Relaxed structures: Pm-3m SmRh(111) on Pnma ThSe2(001)

3 cells of SmRh(111) on 2 of ThSe2(001), with [11-2] along [1-10]; the film is strained by +4.3% and +3.5% in the plane and −3.4% along its normal. The learned potential PET-MAD placed the film on the substrate, for up to three pairs of terminations. DFT then relaxed up to 6 Å on each side of the interface, with the rest of the substrate held and the rest of the film rigid, and the same atoms of each slab alone.

The interface (18 Rh, 40 Se, 18 Sm and 20 Th atoms), relaxed in r2SCAN+rVV10:
96
Lattice="4.4324 7.6107 0 -4.4324 7.6107 0 0 0 46.08" pbc="T T F"
Se -1.105 3.442 6.551
Se -1.105 11.053 6.551
Th 1.108 1.973 7.595
Se -3.32 6.498 7.566
Se 1.112 6.498 7.566
Th 1.108 9.584 7.595
Se -1.106 8.619 9.187
Se 3.326 8.619 9.187
Th -1.102 5.761 9.425
Th 3.33 5.761 9.425
Se 1.113 3.664 9.958
Se 1.113 11.275 9.958
Se -3.326 7.392 11.523
Se 1.106 7.392 11.523
Th -1.108 1.916 11.914
Th -1.108 9.527 11.914
Se -1.108 4.873 12.377
Se -1.108 12.484 12.377
Se 1.108 2.737 13.654
Se 1.108 10.348 13.654
Th 1.108 5.695 14.117
Th 1.108 13.305 14.117
Se -1.108 7.829 14.508
Se 3.324 7.829 14.508
Se -1.108 4.024 16.066
Se -1.108 11.635 16.066
Th -3.324 9.5 16.457
Th 1.108 9.5 16.457
Se -3.324 6.543 16.919
Se 1.108 6.543 16.919
Se -1.108 8.679 18.197
Se 3.324 8.679 18.197
Th -1.108 5.722 18.659
Th 3.324 5.722 18.659
Se 1.108 3.587 19.051
Se 1.108 11.197 19.051
Se -3.324 7.392 20.608
Se 1.108 7.392 20.608
Th -1.108 1.916 21
Th -1.108 9.527 21
Se -1.108 4.873 21.462
Se -1.108 12.484 21.462
Se 1.108 2.737 22.74
Se 1.108 10.348 22.74
Th 1.108 5.695 23.202
Th 1.108 13.305 23.202
Se -1.09 7.89 23.569
Se 3.304 7.819 23.683
Se -1.117 11.662 24.97
Se -1.072 3.894 25.052
Th 1.149 9.481 25.497
Th -3.25 9.498 25.606
Se -3.089 6.6 25.928
Se 0.833 6.674 26.041
Th 3.331 5.939 27.306
Se 3.374 8.882 27.522
Th -1.197 5.167 27.8
Se 0.736 11.185 27.87
Se 1.377 3.873 27.987
Se -1.473 8.563 27.97
Rh 2.523 10.325 29.551
Rh 2.223 5.63 29.653
Rh -1.965 6.685 29.679
Sm 0.642 7.993 29.948
Sm 0.828 1.905 29.98
Sm 0.479 12.31 30.521
Rh -0.896 4.732 31.291
Rh 3.535 7.431 31.295
Rh -0.934 9.87 31.589
Sm 1.851 4.795 32.233
Sm -2.328 7.321 32.341
Sm 2.197 9.856 32.286
Rh 0.596 2.201 33.117
Rh 0.562 7.358 33.096
Rh 0.505 12.357 33.308
Sm -0.947 4.777 34.115
Sm 3.487 7.254 34.087
Sm -0.905 9.863 34.201
Rh 2.015 4.757 35.185
Rh -2.417 7.293 35.185
Rh 2.015 9.83 35.185
Sm 0.539 2.219 36.074
Sm 0.539 7.293 36.074
Sm 0.539 12.367 36.074
Rh -0.937 4.755 37.099
Rh 3.495 7.292 37.099
Rh -0.937 9.828 37.099
Sm 2.021 4.757 37.931
Sm -2.412 7.294 37.931
Sm 2.021 9.831 37.931
Rh 0.536 2.217 38.804
Rh 0.537 7.291 38.804
Rh 0.536 12.364 38.804
Sm -0.925 4.759 39.743
Sm 3.508 7.296 39.743
Sm -0.925 9.833 39.743

The strained slab of Pm-3m SmRh(111) alone (18 Rh and 18 Sm atoms), relaxed in r2SCAN+rVV10:
36
Lattice="4.4324 7.6107 0 -4.4324 7.6107 0 0 0 23.04" pbc="T T F"
Rh 2.687 5.902 6.416
Rh -3.724 7.333 6.405
Rh 2.688 8.766 6.416
Sm 0.635 2.414 6.966
Sm 0.402 7.334 6.995
Sm 0.635 12.254 6.966
Rh -0.915 4.78 8.1
Rh -0.915 9.888 8.1
Rh 3.511 7.334 8.381
Sm 2.063 4.848 8.946
Sm -2.466 7.334 8.929
Sm 2.063 9.821 8.945
Rh 0.538 2.246 9.876
Rh 0.577 7.335 9.902
Rh 0.539 12.423 9.877
Sm -0.912 4.804 10.835
Sm -0.911 9.867 10.835
Sm 3.53 7.336 10.992
Rh 2.038 4.8 11.911
Rh -2.395 7.337 11.911
Rh 2.038 9.874 11.911
Sm 0.562 2.263 12.8
Sm 0.562 7.337 12.8
Sm 0.562 12.41 12.8
Rh -0.914 4.798 13.825
Rh 3.518 7.335 13.825
Rh -0.914 9.872 13.825
Sm 2.044 4.801 14.656
Sm -2.389 7.338 14.656
Sm 2.044 9.875 14.656
Rh 0.559 2.261 15.529
Rh 0.559 7.334 15.529
Rh 0.559 12.408 15.529
Sm -0.902 4.803 16.468
Sm 3.531 7.34 16.468
Sm -0.902 9.877 16.468

The interface (18 Rh, 40 Se, 18 Sm and 20 Th atoms), relaxed in r2SCAN+rVV10:
96
Lattice="4.4324 7.6107 0 -4.4324 7.6107 0 0 0 48" pbc="T T F"
Se -1.105 3.442 7.417
Se -1.105 11.053 7.417
Se -3.32 6.498 8.433
Se 1.112 6.498 8.433
Th 1.108 1.973 8.461
Th 1.108 9.584 8.461
Se -1.106 8.619 10.054
Se 3.326 8.619 10.054
Th -1.102 5.761 10.292
Th 3.33 5.761 10.292
Se 1.113 3.664 10.825
Se 1.113 11.275 10.825
Se -3.326 7.392 12.389
Se 1.106 7.392 12.389
Th -1.108 1.916 12.781
Th -1.108 9.527 12.781
Se -1.108 4.873 13.243
Se -1.108 12.484 13.243
Se 1.108 2.737 14.521
Se 1.108 10.348 14.521
Th 1.108 5.695 14.983
Th 1.108 13.305 14.983
Se -1.108 7.829 15.375
Se 3.324 7.829 15.375
Se -1.108 4.024 16.932
Se -1.108 11.635 16.932
Th -3.324 9.5 17.323
Th 1.108 9.5 17.323
Se -3.324 6.543 17.786
Se 1.108 6.543 17.786
Se -1.108 8.679 19.063
Se 3.324 8.679 19.063
Th -1.108 5.722 19.526
Th 3.324 5.722 19.526
Se 1.108 3.587 19.917
Se 1.108 11.197 19.917
Se -3.324 7.392 21.475
Se 1.108 7.392 21.475
Th -1.108 1.916 21.866
Th -1.108 9.527 21.866
Se -1.108 4.873 22.329
Se -1.108 12.484 22.329
Se 1.108 2.737 23.606
Se 1.108 10.348 23.606
Th 1.108 5.695 24.069
Th 1.108 13.305 24.069
Se -1.088 7.792 24.534
Se 3.379 7.878 24.53
Se -1.298 4.278 25.823
Se -0.975 11.574 25.879
Th -3.121 9.265 26.176
Th 1.223 9.546 26.389
Se 1.385 6.607 26.98
Se -3.739 6.754 27.483
Se -1.038 8.94 28.163
Se 0.586 3.352 28.353
Th -1.081 5.914 28.433
Th -1.27 12.329 28.751
Se 1.49 11.233 29.027
Se 2.672 7.922 29.911
Sm 0.188 9.068 30.729
Sm -3.76 6.736 30.831
Sm 0.431 3.71 31.081
Rh -0.965 6.32 31.286
Rh -1.069 11.861 31.436
Rh -0.879 1.547 31.956
Sm 1.877 6.536 32.497
Sm 1.787 11.511 32.601
Sm -2.496 8.988 32.965
Rh 0.418 8.998 33.61
Rh 0.354 14.09 33.58
Rh 0.287 3.812 33.787
Sm -1.094 6.364 34.539
Sm -1.126 11.598 34.559
Sm 3.239 8.941 34.697
Rh 1.764 6.347 35.408
Rh 1.809 11.553 35.417
Rh -2.589 8.971 35.58
Sm 0.341 3.869 36.592
Sm 0.341 8.943 36.592
Sm 0.341 14.017 36.592
Rh -1.135 6.406 37.51
Rh 3.297 8.943 37.51
Rh -1.135 11.479 37.51
Sm 1.819 6.405 38.376
Sm -2.613 8.942 38.376
Sm 1.819 11.479 38.376
Rh 0.347 3.872 39.392
Rh 0.347 8.946 39.392
Rh 0.347 14.02 39.392
Sm -1.137 6.404 40.331
Sm 3.296 8.941 40.331
Sm -1.137 11.478 40.331
Rh 1.798 6.401 40.86
Rh -2.634 8.938 40.86
Rh 1.798 11.475 40.86

The strained slab of Pm-3m SmRh(111) alone (18 Rh and 18 Sm atoms), relaxed in r2SCAN+rVV10:
36
Lattice="4.4324 7.6107 0 -4.4324 7.6107 0 0 0 23.04" pbc="T T F"
Sm 0.348 4.005 6.452
Sm 0.348 9.078 6.452
Sm 0.348 14.152 6.452
Rh -1.123 6.541 7.401
Rh 3.309 9.078 7.401
Rh -1.123 11.615 7.401
Sm 1.812 6.542 8.287
Sm -2.62 9.078 8.287
Sm 1.812 11.615 8.287
Rh 0.339 4.005 9.146
Rh 0.339 9.078 9.146
Rh 0.339 14.152 9.146
Sm -1.137 6.542 10.188
Sm 3.295 9.079 10.188
Sm -1.137 11.616 10.188
Rh 1.824 6.542 11.074
Rh -2.609 9.079 11.074
Rh 1.824 11.616 11.074
Sm 0.348 4.005 12.164
Sm 0.349 9.079 12.164
Sm 0.348 14.153 12.164
Rh -1.127 6.542 13.082
Rh 3.305 9.079 13.082
Rh -1.127 11.616 13.082
Sm 1.827 6.541 13.948
Sm -2.605 9.078 13.948
Sm 1.827 11.615 13.948
Rh 0.355 4.009 14.964
Rh 0.355 9.082 14.964
Rh 0.355 14.156 14.964
Sm -1.129 6.541 15.903
Sm 3.304 9.078 15.903
Sm -1.129 11.614 15.903
Rh 1.806 6.537 16.432
Rh -2.626 9.074 16.432
Rh 1.806 11.611 16.432
